Relaxed point defects in Cu2CdSiS4 (Pmn21)

Each is one defect in a periodic cell, named by the atoms that it adds and removes. Nearby atoms may have rearranged, and its site needn't be the most stable one. Unless it was free, the lattice is the bulk crystal's, which may come from another functional.

One interstitial H atom (Cd8Cu16HS32Si8, charge +1), loosely relaxed in r2SCAN:
65
Lattice="7.611 6.4396 -6.2391 7.611 -6.4396 -6.2391 -7.611 6.4396 -6.2391" pbc="T T T"
S 7.6 4.609 -16.635
S 5.464 7.466 -16.454
Cu 5.681 5.32 -15.607
S 3.789 1.868 -13.502
S 11.399 1.867 -13.512
S 3.79 8.319 -13.5
S 1.675 5.412 -13.334
S 5.9 5.434 -13.334
S 7.571 2.347 -13.085
Cu 1.875 1.131 -12.493
Cu 5.699 1.13 -12.481
Cu 13.31 1.139 -12.482
Cu 9.479 1.262 -12.454
Cd 3.811 4.205 -12.545
Si 7.595 4.414 -12.523
Cu 1.867 7.58 -12.506
Cu 5.703 7.576 -12.49
S -0.036 4.552 -10.406
S 7.618 4.592 -10.391
S 7.567 -1.884 -10.342
S 2.075 1.037 -10.218
S 5.488 1.032 -10.211
S 9.678 1.064 -10.19
S -2.135 7.473 -10.21
S 5.468 7.48 -10.22
S 2.046 7.557 -10.217
Cu 2.032 5.332 -10.067
S 3.792 -2.301 -9.962
S 3.875 4.114 -9.967
S 11.394 -2.313 -9.945
Cu 1.903 -1.118 -9.365
Cu 9.503 -1.101 -9.386
Si 3.779 2.035 -9.418
Si 11.395 2.066 -9.394
Cd -0.045 2.209 -9.404
Cd 7.564 2.276 -9.375
Cu -1.925 5.326 -9.364
Cu 5.735 5.356 -9.365
Si 3.789 8.518 -9.405
Cd -0.083 8.739 -9.38
Cu 5.66 -1.103 -9.348
H 1.667 5.311 -8.174
S 3.768 1.849 -7.282
S 1.686 -1.022 -7.095
S 5.873 -1.017 -7.082
S -5.911 5.423 -7.097
S -1.706 5.422 -7.09
S 5.921 5.442 -7.102
S -0.009 2.323 -6.851
S 7.589 -4.121 -6.843
S 7.582 2.342 -6.838
S 1.715 5.436 -6.816
Cd 3.774 -2.239 -6.257
Si 7.571 -2.054 -6.317
Cd -3.834 4.208 -6.263
Si 7.616 4.41 -6.289
Cu 1.87 1.114 -6.237
Cu 5.694 1.142 -6.246
Cd 3.981 4.103 -6.223
Si -0.108 4.34 -6.213
S 2.085 1.032 -3.97
S 3.805 -2.311 -3.717
Si 3.778 2.052 -3.157
Cu 1.921 -1.12 -3.131
Cd -0.025 2.197 -3.135

One interstitial H atom (Cd8Cu16HS32Si8, charge -1), loosely relaxed in r2SCAN:
65
Lattice="7.611 6.4396 -6.2391 7.611 -6.4396 -6.2391 -7.611 6.4396 -6.2391" pbc="T T T"
S 7.585 4.547 -16.667
S 5.487 7.472 -16.472
Cu 5.681 5.322 -15.648
S 3.812 1.858 -13.533
S 11.412 1.867 -13.528
S 3.817 8.323 -13.533
S 1.722 5.394 -13.352
S 5.936 5.422 -13.369
S 7.585 2.32 -13.081
Cu 1.882 1.091 -12.586
Cu 9.493 1.128 -12.495
Cu 13.332 1.114 -12.509
Cd 3.845 4.181 -12.536
Si 7.627 4.394 -12.546
Cu 1.912 7.559 -12.529
Cu 5.718 7.565 -12.501
Cu 5.685 1.137 -12.383
S 7.588 -1.817 -10.416
S 0.034 4.55 -10.403
S 7.658 4.556 -10.416
S 2.059 0.881 -10.34
S 5.288 1.148 -10.155
S 9.674 1.061 -10.209
S -2.087 7.458 -10.203
S 2.099 7.525 -10.249
S 5.522 7.491 -10.225
S 3.839 -2.319 -9.969
S 11.41 -2.33 -9.99
S 3.877 4.24 -10.042
Cu 1.908 -1.208 -9.398
Cu 9.525 -1.114 -9.399
Cu 5.676 -0.973 -9.417
Si 11.401 2.053 -9.432
Cd 0.063 2.171 -9.419
Cd 7.436 2.19 -9.447
Cu -1.885 5.3 -9.375
Cu 5.774 5.345 -9.394
Cu 1.969 5.383 -9.438
Si 3.814 8.5 -9.426
Cd -0.001 8.685 -9.374
Si 3.36 2.26 -9.248
H 2.142 2.922 -8.69
S 3.901 1.791 -7.182
S 1.713 -1.03 -7.118
S 5.941 -1.048 -7.121
S -5.914 5.369 -7.142
S -1.699 5.433 -7.097
S 1.704 5.423 -7.126
S 5.901 5.392 -7.113
S 7.608 -4.124 -6.886
S 7.635 2.304 -6.889
S -0.007 2.321 -6.834
Cd 3.824 -2.23 -6.305
Si 7.631 -2.063 -6.3
Cu 1.923 1.166 -6.258
Cd 3.768 4.14 -6.309
Cd -3.798 4.215 -6.269
Si 0.004 4.399 -6.315
Si 7.604 4.362 -6.326
Cu 5.809 1.076 -6.227
S 2.099 1.032 -3.973
S 3.833 -2.32 -3.757
Cu 1.951 -1.133 -3.175
Si 3.811 2.045 -3.183
Cd 0.007 2.294 -3.189

One interstitial H atom (Cd8Cu16HS32Si8, atomic moments summing to 0.9 μB), loosely relaxed in r2SCAN:
65
Lattice="7.611 6.4396 -6.2391 7.611 -6.4396 -6.2391 -7.611 6.4396 -6.2391" pbc="T T T"
S 7.59 4.534 -16.653
S 5.471 7.461 -16.472
Cu 5.69 5.318 -15.644
S 3.805 1.86 -13.527
S 11.414 1.861 -13.526
S 3.799 8.311 -13.524
S 1.697 5.41 -13.358
S 5.939 5.433 -13.367
S 7.577 2.32 -13.084
Cu 1.874 1.094 -12.569
Cd 3.829 4.208 -12.6
Cu 9.486 1.142 -12.504
Cu 13.335 1.119 -12.511
Si 7.62 4.394 -12.549
Cu 1.886 7.558 -12.503
Cu 5.722 7.585 -12.517
Cu 5.679 1.134 -12.395
S 7.585 -1.815 -10.413
S 0.019 4.541 -10.404
S 7.651 4.548 -10.409
S 2.041 0.927 -10.317
S 5.297 1.132 -10.157
S 9.671 1.052 -10.215
S -2.095 7.453 -10.206
S 2.115 7.453 -10.225
S 5.533 7.512 -10.232
S 3.938 4.239 -10.086
S 3.802 -2.321 -9.97
S 11.41 -2.333 -9.972
Cu 1.899 -1.16 -9.398
Cu 9.522 -1.118 -9.403
Cu 5.659 -1.004 -9.418
Si 11.388 2.047 -9.425
Cd 0.012 2.163 -9.414
Cd 7.457 2.175 -9.446
Cu -1.889 5.297 -9.376
Cu 1.995 5.255 -9.405
Cu 5.786 5.368 -9.407
Si 3.815 8.493 -9.421
Cd 0.01 8.659 -9.381
Si 3.439 2.253 -9.288
H 2.221 2.999 -8.736
S 3.883 1.825 -7.191
S 1.709 -1.027 -7.112
S 5.918 -1.045 -7.121
S -5.905 5.378 -7.129
S -1.696 5.436 -7.099
S 1.709 5.428 -7.106
S 5.912 5.404 -7.111
S 7.601 -4.118 -6.879
S 7.63 2.313 -6.884
S 0.003 2.328 -6.846
Cd 3.807 -2.241 -6.294
Si 7.618 -2.058 -6.304
Cu 1.926 1.16 -6.264
Cd -3.787 4.206 -6.274
Cd 3.794 4.173 -6.28
Si 0.002 4.401 -6.307
Si 7.612 4.373 -6.313
Cu 5.797 1.087 -6.244
S 2.098 1.023 -3.976
S 3.827 -2.325 -3.748
Cu 1.942 -1.148 -3.17
Si 3.805 2.039 -3.179
Cd 0.025 2.299 -3.18

One interstitial O atom (Cd8Cu16OS32Si8, charge -2), loosely relaxed in r2SCAN:
65
Lattice="7.611 6.4396 -6.2391 7.611 -6.4396 -6.2391 -7.611 6.4396 -6.2391" pbc="T T T"
S 7.587 4.513 -16.656
S 5.521 7.501 -16.443
Cu 5.68 5.329 -15.673
S 3.819 1.856 -13.557
S 11.406 1.865 -13.497
S 3.805 8.334 -13.506
S 1.697 5.391 -13.375
S 5.942 5.439 -13.39
S 7.574 2.348 -13.101
Cu 1.878 1.1 -12.599
Cd 3.831 4.189 -12.592
Si 7.627 4.414 -12.554
Cu 13.336 1.111 -12.489
Cu 1.918 7.524 -12.478
Cu 5.684 7.553 -12.473
Cu 5.698 1.133 -12.388
Cu 9.464 1.197 -12.437
S -0.021 4.605 -10.462
S 7.585 -1.807 -10.382
S 2.116 0.819 -10.378
S 7.715 4.551 -10.424
S 5.316 1.105 -10.17
S 9.689 1.083 -10.174
S 2.118 7.398 -10.197
S -2.088 7.468 -10.224
S 5.528 7.469 -10.193
S 4.089 4.207 -10.145
S 3.818 -2.371 -9.96
S 11.413 -2.323 -10.035
Cd 7.407 2.187 -9.45
Cu 1.904 -1.223 -9.385
Cu 9.537 -1.104 -9.411
Cu 5.654 -1.002 -9.43
Si 11.418 2.06 -9.405
Cd 0.111 2.188 -9.389
Cu 2.04 5.19 -9.412
Cu -1.892 5.316 -9.369
Si 3.804 8.449 -9.404
Cd 0.04 8.632 -9.399
Si 3.303 2.322 -9.289
Cu 5.87 5.345 -9.339
O 1.993 3.147 -8.748
S 5.909 -1.053 -7.152
S 3.917 1.771 -7.234
S 1.715 -1.011 -7.118
S -5.929 5.368 -7.145
S -1.713 5.43 -7.09
S 5.881 5.374 -7.072
S 1.648 5.523 -7.041
S 7.6 -4.123 -6.901
S 7.657 2.296 -6.883
S -0.055 2.326 -6.739
Cd 3.653 4.105 -6.393
Cd 3.813 -2.221 -6.296
Si 7.593 -2.056 -6.312
Cu 5.813 1.073 -6.259
Cu 1.932 1.192 -6.265
Cd -3.807 4.237 -6.253
Si -0.004 4.406 -6.281
Si 7.597 4.351 -6.316
S 2.11 1.042 -3.985
S 3.846 -2.32 -3.747
Cu 1.986 -1.114 -3.173
Si 3.819 2.061 -3.2
Cd 0.009 2.299 -3.201

One interstitial O atom (Cd8Cu16OS32Si8), loosely relaxed in r2SCAN:
65
Lattice="7.611 6.4396 -6.2391 7.611 -6.4396 -6.2391 -7.611 6.4396 -6.2391" pbc="T T T"
S 7.609 4.597 -16.626
S 5.409 7.428 -16.494
Cu 5.664 5.288 -15.624
S 3.782 1.887 -13.516
S 11.479 1.918 -13.506
S 3.778 8.325 -13.48
S 5.927 5.384 -13.352
S 1.728 5.423 -13.281
S 7.545 2.295 -13.057
Cu 1.871 1.121 -12.515
Cu 5.66 1.117 -12.461
Cu 13.373 1.107 -12.521
Cd 3.822 4.196 -12.469
Si 7.614 4.35 -12.524
Si 0.029 4.39 -12.485
Cu 1.858 7.589 -12.481
Cu 9.537 1.388 -12.41
Cu 5.62 7.497 -12.438
S 7.627 -1.788 -10.367
S 7.614 4.607 -10.4
S 0.04 4.475 -10.33
S 2.143 0.99 -10.246
S 5.499 1.066 -10.179
S 9.672 1.099 -10.159
S -2.098 7.484 -10.205
S 2.098 7.538 -10.208
S 5.5 7.471 -10.174
S 3.873 -2.299 -9.965
S 11.387 -2.326 -9.985
S 3.773 4.133 -9.925
Cd -0.038 2.05 -9.47
Cu 1.951 -1.17 -9.414
Si 3.78 2.058 -9.383
Si 11.398 2.068 -9.374
Cd 7.571 2.303 -9.35
Cu -1.849 5.337 -9.37
Cu 5.688 5.307 -9.367
Si 3.814 8.523 -9.391
Cd -0.009 8.713 -9.359
Cu 5.721 -1.069 -9.32
Cu 9.543 -1.077 -9.328
Cu 1.909 5.409 -9.345
S 3.739 1.885 -7.243
S 1.778 -1.287 -7.142
S -5.911 5.4 -7.086
S -1.673 5.425 -7.084
S 5.898 5.394 -7.091
S 1.785 5.751 -7.063
S 5.95 -0.997 -7.045
S -0.011 1.706 -6.951
S 7.617 -4.097 -6.881
O 0.645 3.266 -6.864
S 7.583 2.331 -6.821
Cu 1.963 0.776 -6.279
Cd -3.787 4.218 -6.253
Cd 3.713 4.248 -6.303
Si 7.6 4.396 -6.28
Si 0.138 4.698 -6.254
Cd 3.923 -2.255 -6.172
Cu 5.672 1.162 -6.243
S 2.106 1.02 -4
S 3.838 -2.297 -3.654
Si 3.797 2.05 -3.177
Cd 0.015 2.271 -3.214
Cu 1.919 -1.118 -3.123

One interstitial O atom (Cd8Cu16OS32Si8, charge +2), loosely relaxed in r2SCAN:
65
Lattice="7.611 6.4396 -6.2391 7.611 -6.4396 -6.2391 -7.611 6.4396 -6.2391" pbc="T T T"
S 7.617 4.601 -16.619
S 5.412 7.419 -16.487
Cu 5.669 5.275 -15.618
S 3.793 1.902 -13.502
S 11.451 1.914 -13.496
S 3.813 8.369 -13.473
S 5.905 5.337 -13.349
S 1.706 5.437 -13.293
S 7.582 2.304 -13.049
Cu 1.887 1.135 -12.517
Cu 13.352 1.137 -12.513
Cd 3.767 4.204 -12.453
Si 7.609 4.35 -12.507
Si 0.021 4.396 -12.483
Cu 5.623 7.443 -12.477
Cu 1.896 7.613 -12.477
Cu 5.677 1.18 -12.435
Cu 9.533 1.316 -12.399
S 7.632 -1.851 -10.399
S 7.616 4.603 -10.387
S 0.026 4.45 -10.324
S 2.195 0.977 -10.248
S 5.529 1.063 -10.158
S -2.087 7.485 -10.2
S 2.103 7.512 -10.205
S 5.486 7.458 -10.196
S 9.687 1.075 -10.143
S 11.391 -2.318 -9.96
S 3.871 -2.303 -9.947
S 3.783 4.145 -9.92
Cd -0.002 1.999 -9.543
Cu 1.963 -1.174 -9.393
Si 3.813 2.068 -9.378
Si 11.407 2.076 -9.38
Cu -1.848 5.337 -9.363
Cu 5.694 5.311 -9.361
Cu 1.894 5.376 -9.354
Si 3.808 8.511 -9.388
Cd 0 8.713 -9.359
Cu 5.747 -1.1 -9.338
Cu 9.524 -1.108 -9.34
Cd 7.601 2.294 -9.341
S 3.763 1.927 -7.229
S 1.744 -1.199 -7.132
S 5.946 -0.997 -7.053
O 0.347 3.26 -7.066
S -5.91 5.413 -7.089
S 5.92 5.415 -7.091
S -1.703 5.515 -7.076
S 1.765 5.682 -7.064
S 0.002 1.643 -6.961
S 7.621 -4.108 -6.866
S 7.603 2.327 -6.81
Cu 1.986 0.866 -6.253
Cd 3.759 4.293 -6.267
Si 7.613 4.405 -6.275
Si 0.072 4.682 -6.287
Cd 3.907 -2.242 -6.197
Cu 5.684 1.173 -6.235
Cd -3.781 4.272 -6.239
S 2.131 1.017 -3.974
S 3.841 -2.286 -3.673
Si 3.82 2.057 -3.159
Cd 0.006 2.229 -3.191
Cu 1.925 -1.124 -3.12

One interstitial O atom (Cd8Cu16OS32Si8, charge -1, atomic moments summing to 0.9 μB), loosely relaxed in r2SCAN:
65
Lattice="7.611 6.4396 -6.2391 7.611 -6.4396 -6.2391 -7.611 6.4396 -6.2391" pbc="T T T"
S 7.589 4.49 -16.641
S 5.512 7.493 -16.441
Cu 5.689 5.325 -15.667
S 3.801 1.86 -13.546
S 11.415 1.853 -13.497
S 3.8 8.316 -13.501
S 1.684 5.397 -13.383
S 5.952 5.446 -13.383
S 7.572 2.343 -13.098
Cd 3.826 4.214 -12.651
Cu 1.869 1.107 -12.555
Cu 13.338 1.116 -12.479
Si 7.629 4.41 -12.546
Cu 1.908 7.506 -12.463
Cu 5.705 7.568 -12.481
Cu 5.686 1.148 -12.397
Cu 9.47 1.208 -12.446
S -0.054 4.615 -10.468
S 7.558 -1.796 -10.399
S 7.714 4.531 -10.411
S 2.093 0.828 -10.325
S 5.298 1.124 -10.173
S 9.683 1.072 -10.183
S 4.135 4.231 -10.172
S 2.137 7.339 -10.183
S -2.108 7.463 -10.237
S 5.555 7.48 -10.202
S 3.785 -2.399 -9.976
S 11.405 -2.319 -10.004
Cu 1.9 -1.232 -9.368
Cu 9.516 -1.111 -9.423
Cu 5.613 -1.005 -9.44
Si 11.409 2.053 -9.4
Cd 0.09 2.202 -9.408
Cd 7.429 2.171 -9.432
Cu 2.114 5.084 -9.404
Cu -1.92 5.321 -9.363
Si 3.832 8.433 -9.394
Cd 0.022 8.604 -9.394
Si 3.378 2.306 -9.327
Cu 5.902 5.368 -9.327
O 2.051 3.227 -8.872
S 5.889 -1.05 -7.158
S 3.889 1.814 -7.246
S 1.719 -1.015 -7.104
S -5.925 5.378 -7.124
S -1.719 5.443 -7.092
S 5.896 5.382 -7.061
S 1.658 5.521 -7.044
S 7.597 -4.116 -6.883
S 7.654 2.29 -6.869
S -0.033 2.335 -6.788
Cd 3.805 -2.233 -6.28
Si 7.581 -2.046 -6.329
Cu 5.786 1.079 -6.277
Cu 1.929 1.188 -6.268
Cd 3.701 4.134 -6.337
Cd -3.807 4.223 -6.272
Si 7.608 4.348 -6.302
Si -0.018 4.409 -6.294
S 2.099 1.045 -3.986
S 3.827 -2.326 -3.734
Cu 1.971 -1.104 -3.154
Si 3.807 2.056 -3.194
Cd 0.028 2.319 -3.181

One interstitial O atom (Cd8Cu16OS32Si8, charge +1, atomic moments summing to 0.9 μB), loosely relaxed in r2SCAN:
65
Lattice="7.611 6.4396 -6.2391 7.611 -6.4396 -6.2391 -7.611 6.4396 -6.2391" pbc="T T T"
S 7.611 4.597 -16.623
S 5.415 7.422 -16.487
Cu 5.664 5.276 -15.626
S 3.789 1.886 -13.511
S 11.464 1.911 -13.5
S 3.797 8.353 -13.476
S 5.911 5.355 -13.353
S 1.715 5.432 -13.285
S 7.565 2.299 -13.057
Cu 1.876 1.125 -12.518
Cu 13.362 1.117 -12.512
Cd 3.786 4.189 -12.463
Si 7.602 4.345 -12.515
Si 0.023 4.395 -12.482
Cu 5.621 7.472 -12.464
Cu 1.879 7.606 -12.482
Cu 5.673 1.141 -12.45
Cu 9.533 1.355 -12.394
S 7.63 -1.809 -10.374
S 7.613 4.602 -10.395
S 0.034 4.47 -10.325
S 2.17 0.982 -10.249
S 5.515 1.063 -10.17
S -2.095 7.483 -10.205
S 2.103 7.526 -10.207
S 5.494 7.466 -10.187
S 9.686 1.087 -10.146
S 3.872 -2.301 -9.954
S 11.387 -2.325 -9.976
S 3.776 4.14 -9.922
Cd -0.015 2.033 -9.524
Cu 1.958 -1.174 -9.407
Si 3.798 2.063 -9.389
Si 11.408 2.074 -9.38
Cu -1.852 5.338 -9.368
Cu 5.69 5.311 -9.364
Si 3.811 8.518 -9.387
Cd -0.006 8.711 -9.361
Cu 5.732 -1.084 -9.328
Cu 9.539 -1.093 -9.331
Cd 7.589 2.293 -9.35
Cu 1.903 5.397 -9.346
S 3.759 1.916 -7.242
S 1.752 -1.236 -7.143
S -5.914 5.407 -7.089
S 5.909 5.403 -7.091
S -1.687 5.456 -7.08
S 1.768 5.72 -7.061
S 5.945 -0.997 -7.048
S -0.006 1.67 -6.967
S 7.618 -4.097 -6.869
O 0.537 3.245 -6.923
S 7.594 2.33 -6.818
Cu 1.98 0.829 -6.274
Cd 3.734 4.282 -6.283
Si 7.605 4.401 -6.276
Si 0.106 4.687 -6.262
Cd 3.912 -2.257 -6.187
Cu 5.68 1.17 -6.243
Cd -3.792 4.253 -6.24
S 2.115 1.021 -3.989
S 3.839 -2.291 -3.665
Si 3.809 2.054 -3.167
Cd 0.007 2.262 -3.193
Cu 1.919 -1.122 -3.124

One interstitial Na atom (Cd8Cu16NaS32Si8, charge -1), loosely relaxed in r2SCAN:
65
Lattice="7.611 6.4396 -6.2391 7.611 -6.4396 -6.2391 -7.611 6.4396 -6.2391" pbc="T T T"
S 7.615 4.558 -16.609
S 5.575 7.473 -16.458
Cu 5.606 5.26 -15.675
S 3.833 1.849 -13.491
S 11.402 1.851 -13.489
S 1.737 5.454 -13.49
S 3.843 8.297 -13.529
S 5.885 5.28 -13.333
S 7.615 2.246 -13.068
Cu 5.722 1.054 -12.487
Cu 9.512 1.064 -12.484
Cu 1.861 1.164 -12.5
Cu 13.371 1.161 -12.495
Cd 3.689 4.162 -12.508
Si 7.615 4.297 -12.501
Cu 1.918 7.568 -12.533
Cu 5.595 7.407 -12.412
S 0.005 5.081 -10.694
S 7.618 -1.668 -10.562
S 7.615 4.541 -10.377
S 2.049 1.033 -10.223
S 5.489 1.051 -10.223
S 9.744 1.052 -10.221
S -2.084 7.498 -10.234
S 2.094 7.501 -10.236
S 5.439 7.367 -10.108
S 3.843 -2.376 -10.002
S 11.388 -2.378 -10.005
S 3.792 4.086 -9.984
Cu 5.702 -1.148 -9.503
Cu 9.532 -1.145 -9.5
Cu 2.009 -1.18 -9.443
Si 3.75 2.005 -9.441
Si 11.485 2.005 -9.441
Cd 7.615 2.187 -9.385
Cu -1.929 5.309 -9.414
Cu 1.944 5.323 -9.411
Si 3.793 8.45 -9.387
Cd 0.004 8.652 -9.376
Cu 5.68 5.223 -9.327
Cd 0.035 3.169 -9.031
Na 0.004 0.513 -8.381
S 5.885 -0.986 -7.252
S 3.777 1.858 -7.291
S 1.733 -1.16 -7.095
S -5.912 5.405 -7.065
S -1.707 5.384 -7.136
S 1.721 5.393 -7.131
S 5.922 5.407 -7.066
S 7.615 -4.049 -6.944
S 7.615 2.318 -6.837
Si 7.616 -1.961 -6.457
Si 0.009 4.145 -6.511
Cd 3.932 -2.275 -6.268
Cu 5.7 1.125 -6.292
Cd -3.778 4.197 -6.306
Cd 3.789 4.198 -6.308
Si 7.616 4.38 -6.276
Cu 2.023 0.968 -6.176
S 0.003 2.035 -6.016
S 2.181 0.927 -3.871
S 3.828 -2.354 -3.744
Cd 0.005 2.397 -3.336
Si 3.828 2.008 -3.15
Cu 1.939 -1.217 -3.086

One interstitial Na atom (Cd20Cu40NaS80Si20, charge +1), relaxed in r2SCAN:
161
Lattice="15.2221 0 0 7.611 -6.4396 -12.4781 7.611 12.8792 -6.2391" pbc="T T T"
S 15.223 4.557 -16.619
S 22.834 4.569 -16.629
S 17.327 7.456 -16.429
S 20.732 7.463 -16.435
S 24.943 7.463 -16.437
S 28.346 7.456 -16.428
S 19.028 4.119 -16.186
S 26.64 4.12 -16.187
Si 19.034 2.043 -15.647
Si 26.64 2.043 -15.647
Cd 15.228 2.223 -15.619
Cd 22.838 2.24 -15.607
Cu 13.311 5.303 -15.586
Cu 17.136 5.305 -15.586
Cu 20.917 5.309 -15.603
Cu 24.751 5.311 -15.603
S 11.419 1.856 -13.514
S 19.034 1.854 -13.514
S 19.022 8.303 -13.492
S 26.655 8.304 -13.493
S 13.527 -1.031 -13.321
S 16.925 -1.033 -13.32
S 21.136 -1.035 -13.32
S 24.538 -1.035 -13.319
S 13.529 5.424 -13.302
S 16.923 5.421 -13.302
S 21.139 5.417 -13.328
S 24.534 5.418 -13.327
S 15.224 -4.131 -13.071
S 22.834 -4.138 -13.058
S 15.225 2.317 -13.07
S 22.836 2.315 -13.073
S 22.837 8.739 -13.061
S 15.228 8.795 -13.043
Cu 9.501 -5.322 -12.467
Cu 13.328 -5.303 -12.472
Cu 17.121 -5.302 -12.475
Cu 20.946 -5.326 -12.465
Cd 11.424 -2.236 -12.495
Cd 19.03 -2.238 -12.496
Si 15.226 -2.058 -12.517
Si 22.837 -2.062 -12.521
Cu 9.5 1.123 -12.495
Cu 13.336 1.122 -12.487
Cu 17.115 1.123 -12.49
Cu 20.952 1.122 -12.493
Cd 11.411 4.193 -12.544
Cd 19.042 4.191 -12.544
Si 15.225 4.384 -12.52
Si 22.837 4.389 -12.525
Cu 13.35 7.577 -12.451
Cu 17.106 7.575 -12.453
Cu 20.94 7.564 -12.477
Cu 24.736 7.567 -12.478
S 7.614 -1.89 -10.386
S 15.224 -1.882 -10.382
S 15.219 4.526 -10.36
S 22.835 4.563 -10.389
S 9.712 1.015 -10.22
S 13.118 1.014 -10.212
S 17.336 1.011 -10.214
S 20.743 1.014 -10.219
S 9.754 7.463 -10.204
S 13.202 7.513 -10.156
S 17.273 7.49 -10.158
S 20.714 7.464 -10.201
S 11.423 -2.327 -9.955
S 19.024 -2.328 -9.956
S 11.343 4.097 -9.992
S 19.103 4.093 -9.993
S 11.417 10.563 -9.957
S 19.02 10.557 -9.958
Cd 15.286 9.13 -9.495
Si 11.418 -4.396 -9.393
Si 19.035 -4.396 -9.393
Cd 7.616 -4.219 -9.365
Cd 15.228 -4.211 -9.369
Cu 9.536 -1.135 -9.398
Cu 13.31 -1.141 -9.362
Cu 17.137 -1.14 -9.359
Cu 20.913 -1.14 -9.4
Si 11.412 2.029 -9.416
Si 19.044 2.024 -9.416
Cd 7.618 2.229 -9.387
Cd 15.229 2.171 -9.363
Cu 13.179 5.216 -9.439
Cu 17.251 5.167 -9.405
Cu 9.503 5.328 -9.354
Cu 20.944 5.322 -9.355
Si 11.444 8.494 -9.389
Si 19.025 8.489 -9.389
Cd 22.85 8.658 -9.384
Na 15.222 6.624 -8.469
S 11.435 1.852 -7.28
S 19.016 1.851 -7.279
S 11.432 8.306 -7.255
S 19.023 8.303 -7.256
S 5.896 -0.995 -7.134
S 9.333 -0.996 -7.131
S 13.524 -1.045 -7.084
S 16.928 -1.045 -7.081
S 9.308 5.427 -7.086
S 21.144 5.426 -7.087
S 9.314 11.847 -7.079
S 21.135 11.845 -7.081
S 13.517 11.861 -7.082
S 16.933 11.859 -7.081
S 13.478 5.318 -7.045
S 16.972 5.315 -7.042
S 15.227 8.783 -6.885
S 7.615 2.318 -6.841
S 15.223 2.266 -6.817
S 7.614 8.745 -6.838
Si 7.613 -1.986 -6.36
Cd 11.414 -2.238 -6.273
Cd 19.039 -2.238 -6.27
Si 15.225 -2.068 -6.278
Si 7.615 4.388 -6.282
Si 7.614 10.817 -6.279
Si 15.224 10.859 -6.277
Cu 5.714 1.146 -6.243
Cu 9.515 1.148 -6.246
Cu 13.327 1.095 -6.231
Cu 17.121 1.098 -6.233
Cd 11.31 4.136 -6.218
Cd 19.145 4.134 -6.216
Si 15.222 4.318 -6.24
Cu 13.337 7.54 -6.234
Cu 17.115 7.54 -6.235
Cu 9.508 7.577 -6.238
Cu 20.945 7.573 -6.235
Cd 11.408 10.644 -6.248
Cd 19.043 10.643 -6.248
S 7.599 -1.546 -4.253
S 15.22 -1.887 -4.141
S 15.223 4.536 -4.124
S 7.613 4.569 -4.148
S 13.124 1.017 -3.957
S 17.324 1.02 -3.958
S 5.492 1.066 -3.964
S 9.736 1.057 -3.966
S 5.508 7.458 -3.964
S 9.722 7.457 -3.965
S 13.135 7.461 -3.965
S 17.317 7.461 -3.966
S 3.794 4.135 -3.694
S 11.429 4.132 -3.696
Cu 5.643 -1.095 -3.114
Cu 9.56 -1.108 -3.116
Cu 13.306 -1.141 -3.118
Cu 17.132 -1.134 -3.117
Si 3.789 2.062 -3.147
Si 11.438 2.059 -3.148
Cd 7.617 2.24 -3.132
Cd 15.225 2.199 -3.11
Cu 5.701 5.306 -3.118
Cu 9.525 5.309 -3.118
Cu 13.317 5.309 -3.114
Cu 17.129 5.313 -3.113
S 3.799 1.869 -1.016
S 11.429 1.867 -1.017
